Relaxed structures: In2SiS3

One point defect at a time was put into In2SiS3: S-on-In antisite (1-fold site); Si-on-In antisite (8-fold site). The perfect cell has 36 atoms. Its lattice was held, and the atoms relaxed.

In2SiS3 (P-1), relaxed in r2SCAN+rVV10:
{"group": "P-1", "cell": {"a": 6.269, "b": 6.611, "c": 8.205, "alpha": 113.7, "beta": 93.81, "gamma": 101.5}, "sites": [["In", "2i", 0.0154, 0.3846, 0.153], ["In", "2i", 0.2859, 0.2383, 0.597], ["S", "2i", 0.122, 0.0186, 0.2241], ["S", "2i", 0.3243, 0.7708, 0.5783], ["S", "2i", 0.4996, 0.2499, 0.0096], ["Si", "2i", 0.4508, 0.072, 0.1822]]}

A neutral S-on-In antisite (1-fold site) in In2SiS3 (P-1), 36-atom cell, relaxed in rVV10:
36
Lattice="-4.0411 -3.2567 -7.5958 8.7026 -6.0212 0.2395 -6.6746 -3.6851 7.4364" pbc="T T T"
S -3.819 -2.994 -6.023
In 1.095 -5.857 -4.649
S 1.669 -9.221 -3.895
S -1.508 -6.66 -3.229
In -0.978 -9.509 -3.058
In -3.117 -3.531 -3.113
S 4.891 -6.53 -2.624
In 0.73 -2.036 -1.796
S 1.494 -5.533 -1.711
S -4.907 -6.703 -1.555
Si -6.996 -6.867 -1.519
Si -0.489 -6.238 -1.43
In 2.837 -8.065 -1.023
Si 6.075 -6.119 -0.936
In -2.959 -9.74 -0.692
S 0.794 -11.173 -0.23
S -1.591 -4.904 -0.072
S -7.615 -8.391 -0.001
S -0.369 -7.941 -0.041
S 5.099 -4.612 0.35
S -2.643 -1.729 0.294
In -4.796 -4.956 0.862
Si -8.318 -6.627 1.061
In 1.571 -4.356 1.133
Si -1.453 -6.609 1.33
S -2.178 -10.645 1.718
S -3.335 -7.451 1.8
Si 4.963 -6.312 1.756
S 2.908 -6.892 1.886
S -7.279 -6.4 2.875
In 0.616 -9.367 3.006
S -0.353 -6.093 3.053
In -1.098 -3.05 3.222
S -3.854 -3.985 4.21
In -2.659 -7.039 4.591
S 1.337 -9.198 5.894
